Relaxed surfaces of Ru8NiZn7Sb8 (Fm-3m)

Miller indices refer to the conventional cell with roughly a = 11.9 Å. A slab's termination, or an adsorbate's site, needn't be the most stable one. Unless it was free, the lattice is the bulk crystal's, which may come from another functional.

A (111) slab (2 Ni, 16 Ru, 16 Sb and 14 Zn atoms), relaxed in r2SCAN+rVV10 with the first 20 atoms held:
48
Lattice="8.3961 0 0 -4.1981 7.2712 0 0 0 28.1308" pbc="T T F"
Ru 0 2.41 11.49
Ru -2.111 6.066 11.49
Ru 2.111 6.066 11.49
Sb 0 4.847 12.352
Sb 2.271 1.311 12.492
Sb 6.125 1.311 12.492
Sb 4.198 4.648 12.492
Ru 0 0 13.194
Zn 0 2.424 14.065
Ni 4.198 2.424 14.065
Zn -2.099 6.059 14.065
Zn 2.099 6.059 14.065
Ru 0 4.847 14.936
Sb 4.198 0.199 15.639
Sb 2.271 3.536 15.639
Sb 6.125 3.536 15.639
Sb 0 0 15.779
Ru 0 2.437 16.641
Ru -2.087 6.053 16.641
Ru 2.087 6.053 16.641
Zn 6.283 1.22 7.256
Ru 8.297 0.057 8.11
Sb -2.08 6.049 8.725
Sb 0.081 2.553 8.777
Sb 2.027 5.925 8.777
Sb 4.157 2.448 8.918
Ru 2.113 1.212 9.837
Ru 6.268 1.228 9.821
Ru 4.205 4.835 9.837
Zn -2.004 3.691 10.505
Zn 0 7.161 10.505
Zn 8.389 0.004 10.631
Zn 2.075 3.649 10.64
Zn 2.132 1.232 17.494
Zn 0.006 4.844 17.516
Zn 4.197 4.809 17.494
Zn 6.262 1.232 17.565
Ru 4.195 0.007 18.31
Ni 8.333 0.037 18.347
Ru 2.117 3.625 18.336
Ru 6.29 3.635 18.31
Sb -2.248 6.146 19.329
Sb 0.075 2.347 19.391
Sb 2.202 6.033 19.391
Sb 4.178 2.436 19.459
Ru -0.111 4.912 20.071
Zn 4.263 0.038 20.893
Zn 6.297 3.561 20.893

A (111) slab (2 Ni, 16 Ru, 16 Sb and 14 Zn atoms), relaxed in r2SCAN+rVV10 with the first 17 atoms held:
48
Lattice="8.3961 0 0 -4.1981 7.2712 0 0 0 27.2597" pbc="T T F"
Sb 4.198 2.424 11.48
Sb 0 2.225 11.621
Sb -2.271 6.159 11.621
Sb 2.271 6.159 11.621
Ru 0 4.847 12.323
Ni 0 0 13.194
Zn 4.198 0 13.194
Zn -2.099 3.636 13.194
Zn 2.099 3.636 13.194
Ru 4.198 2.424 14.065
Sb 1.927 1.112 14.767
Sb 6.469 1.112 14.767
Sb 4.198 5.047 14.767
Sb 0 4.847 14.908
Ru 4.198 0.013 15.77
Ru 2.111 3.629 15.77
Ru 6.285 3.629 15.77
Ru 0 4.847 7.232
Sb 4.198 0.042 7.902
Sb 2.135 3.615 7.902
Sb 6.261 3.615 7.902
Sb 0 0 8.135
Ru 0 2.406 8.96
Ru -2.114 6.068 8.96
Ru 2.114 6.068 8.96
Zn 2.18 1.259 9.68
Zn 6.216 1.259 9.68
Zn 4.198 4.753 9.68
Zn 0 4.847 9.752
Ru -2.077 3.648 10.637
Ru 2.077 3.648 10.637
Ru 0 7.246 10.637
Zn 0 2.425 16.639
Zn -2.098 6.059 16.639
Zn 2.098 6.059 16.639
Zn 4.198 2.424 16.657
Ru 2.086 1.205 17.437
Ru 6.31 1.205 17.437
Ru 4.198 4.862 17.437
Sb -1.949 3.722 18.476
Sb 1.949 3.722 18.476
Sb 0 7.098 18.476
Sb 0 0 18.627
Ru 4.198 2.424 19.213
Ni 0 4.847 19.378
Zn 2.144 1.238 20.048
Zn 6.252 1.238 20.048
Zn 4.198 4.795 20.048

A (331) slab (4 Ni, 32 Ru, 32 Sb and 28 Zn atoms), relaxed in r2SCAN+rVV10 with the first 43 atoms held:
96
Lattice="8.3961 0 0 4.1981 18.2989 0 0 0 26.3246" pbc="T T F"
Ru 4.198 17.341 10.942
Ru 2.111 8.178 10.957
Ru 6.285 8.178 10.957
Zn 4.198 6.742 11.296
Zn 8.396 6.742 11.296
Zn 6.297 15.891 11.296
Zn 10.495 15.891 11.296
Ru 2.111 5.305 11.635
Ru 6.285 5.305 11.635
Ru 8.396 14.441 11.65
Sb 6.125 12.962 11.809
Sb 10.667 12.962 11.809
Sb 4.198 3.615 12.033
Sb 8.396 3.852 11.977
Ru 8.396 11.568 12.327
Ni 4.198 0.963 12.658
Zn 8.396 0.963 12.658
Zn 6.297 10.113 12.658
Zn 10.495 10.113 12.658
Ru 4.198 8.657 12.989
Sb 4.198 16.373 13.339
Sb 8.396 16.61 13.283
Sb 1.927 7.263 13.507
Sb 6.469 7.263 13.507
Ru 4.198 5.784 13.666
Ru 6.309 14.92 13.682
Ru 10.484 14.92 13.682
Zn 2.099 4.334 14.02
Zn 6.297 4.334 14.02
Zn 4.198 13.483 14.02
Zn 8.396 13.483 14.02
Ru 8.396 2.884 14.374
Ru 6.309 12.047 14.359
Ru 10.484 12.047 14.359
Sb 2.271 1.405 14.533
Sb 6.125 1.405 14.533
Sb 4.198 10.594 14.701
Sb 8.396 10.357 14.757
Ru 8.396 0.011 15.051
Zn 4.198 7.705 15.382
Ni 8.396 7.705 15.382
Zn 6.297 16.854 15.382
Zn 10.495 16.854 15.382
Sb 8.396 2.825 7.786
Sb 4.198 2.737 7.994
Zn 4.198 18.138 8.264
Zn 8.396 18.135 8.295
Ru 2.098 1.309 8.363
Ru 6.298 1.309 8.363
Zn 2.138 9.245 8.615
Zn 6.258 9.245 8.615
Ru 4.198 7.848 8.966
Ru 6.265 16.891 9.014
Ru 10.527 16.891 9.014
Sb 2.053 6.24 9.061
Sb 6.343 6.24 9.061
Sb 8.396 15.403 9.183
Sb 4.198 15.143 9.37
Ru 4.198 4.793 9.592
Ni 8.396 4.77 9.561
Zn 2.097 3.367 9.879
Zn 6.299 3.367 9.879
Zn 8.396 12.523 9.932
Ru 8.396 1.915 10.265
Ni 4.198 12.632 10.335
Sb 8.396 9.737 10.408
Sb 4.198 9.963 10.593
Sb 2.271 0.516 10.833
Sb 6.125 0.516 10.833
Ru 8.396 15.426 15.723
Sb 8.396 5.129 16.012
Sb 4.198 4.839 16.09
Sb 6.123 13.984 16.236
Sb 10.669 13.984 16.236
Ru 8.396 12.48 16.334
Ru 2.076 3.396 16.382
Ru 6.32 3.396 16.382
Zn 8.396 1.932 16.764
Zn 4.198 2.021 16.884
Zn 6.336 11.02 16.861
Zn 10.456 11.02 16.861
Ru 2.122 0.516 17.043
Ru 6.274 0.516 17.043
Ru 4.198 9.571 17.033
Sb 1.978 8.163 17.248
Sb 6.418 8.163 17.248
Sb 8.396 17.387 17.416
Sb 4.198 17.277 17.549
Ru 4.198 6.821 17.692
Zn 8.396 14.245 18.036
Zn 2.106 5.4 18.168
Zn 6.29 5.4 18.168
Ru 8.396 3.924 18.32
Sb 2.097 2.437 18.927
Sb 6.299 2.437 18.927
Ru 8.396 0.993 19.12

A (110) slab (3 Ni, 24 Ru, 24 Sb and 21 Zn atoms), relaxed in r2SCAN+rVV10 with the first 24 atoms held:
72
Lattice="8.3961 0 0 0 11.8739 0 0 0 25.0875" pbc="T T F"
Sb 1.927 5.937 11.408
Sb 6.469 5.937 11.408
Ru 0 1.476 11.569
Zn 2.099 2.968 11.58
Zn 6.297 2.968 11.58
Ru 4.198 4.461 11.592
Ru 4.198 7.413 11.592
Zn 2.099 8.905 11.58
Zn 6.297 8.905 11.58
Ru 0 10.398 11.569
Sb 2.271 0 11.753
Sb 6.125 0 11.753
Zn 0 0 13.679
Ni 4.198 0 13.679
Sb 4.198 2.725 13.679
Sb 0 2.968 13.679
Ru 2.111 4.461 13.679
Ru 6.285 4.461 13.679
Zn 0 5.937 13.679
Zn 4.198 5.937 13.679
Ru 2.111 7.413 13.679
Ru 6.285 7.413 13.679
Sb 0 8.905 13.679
Sb 4.198 9.149 13.679
Sb 2.117 0 7.182
Sb 6.279 0 7.182
Zn 2.101 3.048 7.318
Zn 6.295 3.048 7.318
Zn 2.101 8.826 7.318
Zn 6.295 8.826 7.318
Ru 0 1.563 7.493
Ru 4.198 4.522 7.466
Ru 4.198 7.351 7.466
Ru 0 10.311 7.493
Sb 1.986 5.937 7.582
Sb 6.41 5.937 7.582
Zn 4.198 0 9.284
Zn 0 0 9.469
Ru 2.092 1.479 9.491
Ru 6.304 1.479 9.491
Sb 4.198 2.967 9.483
Sb 0 3.252 9.474
Ni 0 5.937 9.517
Zn 4.198 5.937 9.529
Sb 0 8.622 9.474
Sb 4.198 8.907 9.483
Ru 2.092 10.395 9.491
Ru 6.304 10.395 9.491
Sb 2.277 0 15.566
Sb 6.119 0 15.566
Ru 0 1.454 15.793
Zn 2.061 3.015 15.805
Zn 6.335 3.015 15.805
Ru 4.198 4.438 15.786
Ru 4.198 7.435 15.786
Zn 2.061 8.859 15.805
Zn 6.335 8.859 15.805
Ru 0 10.42 15.793
Sb 1.943 5.937 15.935
Sb 6.453 5.937 15.935
Ni 0 5.937 17.408
Ru 2.066 1.419 17.755
Ru 6.33 1.419 17.755
Sb 0 3.232 17.829
Zn 4.198 5.937 17.818
Sb 0 8.642 17.829
Ru 2.066 10.454 17.755
Ru 6.33 10.454 17.755
Sb 4.198 2.896 17.946
Sb 4.198 8.978 17.946
Zn 4.198 0 18.15
Zn 0 0 18.2

A (211) slab (5 Ni, 40 Ru, 40 Sb and 35 Zn atoms), relaxed in r2SCAN+rVV10 with the first 36 atoms held:
120
Lattice="8.3961 0 0 0 20.5662 0 0 0 26.9368" pbc="T T F"
Sb 0 8.71 12.057
Ru 0 0.852 12.243
Zn 0 3.428 12.257
Ni 4.198 3.428 12.257
Ru 0 6.003 12.27
Sb 4.198 8.569 12.257
Ru 4.198 11.154 12.257
Zn 0 13.711 12.257
Zn 4.198 13.711 12.257
Ru 4.198 16.267 12.257
Sb 4.198 18.852 12.257
Sb 0 18.712 12.456
Sb 2.271 5.001 13.369
Sb 6.125 5.001 13.369
Zn 2.099 0 13.468
Zn 6.297 0 13.468
Ru 2.087 7.708 13.475
Ru 6.309 7.708 13.475
Zn 2.099 10.283 13.468
Zn 6.297 10.283 13.468
Ru 2.111 12.859 13.462
Ru 6.285 12.859 13.462
Sb 1.927 15.565 13.568
Sb 6.469 15.565 13.568
Sb 4.198 1.855 14.481
Sb 0 1.714 14.68
Ru 0 4.299 14.68
Zn 0 6.855 14.68
Zn 4.198 6.855 14.68
Ru 0 9.412 14.68
Sb 0 11.997 14.68
Ru 4.198 14.563 14.667
Ni 0 17.138 14.68
Zn 4.198 17.138 14.68
Ru 4.198 19.714 14.694
Sb 4.198 11.856 14.879
Sb 0 1.726 7.27
Ru 0 19.759 7.446
Sb 4.198 2.064 7.52
Ru 4.198 4.655 7.716
Zn 1.991 3.556 8.474
Zn 6.405 3.556 8.474
Sb 2.139 18.843 8.485
Sb 6.257 18.843 8.485
Ru 2.152 0.963 8.652
Ru 6.245 0.963 8.652
Ru 2.281 6.063 8.728
Ru 6.115 6.063 8.728
Zn 2.208 13.582 8.687
Zn 6.188 13.582 8.687
Sb 1.868 8.685 8.791
Sb 6.529 8.685 8.791
Sb 4.198 15.547 9.623
Sb 0 5.283 9.72
Zn 4.198 10.283 9.656
Sb 0 15.442 9.747
Zn 0 0.055 9.806
Ru 0 2.629 9.837
Ru 4.198 7.792 9.776
Zn 4.198 20.471 9.767
Ru 4.198 12.803 9.904
Ru 0 18.007 9.874
Ni 0 10.121 10.053
Sb 4.198 5.07 10.228
Sb 1.898 11.787 10.931
Sb 6.498 11.787 10.931
Zn 2.148 17.157 10.969
Zn 6.248 17.157 10.969
Ru 2.069 19.749 11.039
Ru 6.327 19.749 11.039
Sb 2.285 1.894 11.119
Sb 6.111 1.894 11.119
Zn 2.057 6.975 11.053
Zn 6.34 6.975 11.053
Ru 2.085 14.567 11.056
Ru 6.311 14.567 11.056
Sb 1.932 18.667 15.834
Sb 6.464 18.667 15.834
Ru 2.089 0.846 15.937
Ru 6.307 0.846 15.937
Zn 2.13 3.464 15.938
Zn 6.266 3.464 15.938
Ru 2.128 6.013 15.867
Ru 6.268 6.013 15.867
Zn 2.128 13.624 15.896
Zn 6.268 13.624 15.896
Sb 2.291 8.762 16.008
Sb 6.105 8.762 16.008
Sb 0 15.515 16.757
Ni 4.198 10.431 16.876
Ni 0 2.52 17.127
Ru 4.198 2.563 17.063
Ru 0 7.724 17.07
Sb 4.198 15.405 17.115
Ru 4.198 17.986 17.095
Zn 0 20.469 17.125
Zn 4.198 20.548 17.13
Ru 0 12.735 17.162
Sb 0 5.068 17.277
Zn 0 10.23 17.312
Sb 4.198 5.256 17.373
Sb 2.355 11.843 18.147
Sb 6.042 11.843 18.147
Zn 2.062 6.995 18.285
Zn 6.334 6.995 18.285
Ru 1.969 14.482 18.281
Ru 6.427 14.482 18.281
Ru 2.086 19.606 18.31
Ru 6.31 19.606 18.31
Sb 1.968 1.685 18.478
Sb 6.428 1.685 18.478
Zn 2.302 16.994 18.613
Zn 6.095 16.994 18.613
Ru 0 16.007 19.256
Zn 4.198 13.997 19.41
Sb 0 18.578 19.448
Ru 4.198 0.946 19.477
Zn 4.198 3.464 19.462
Zn 0 13.506 19.645
Sb 4.198 18.866 19.766
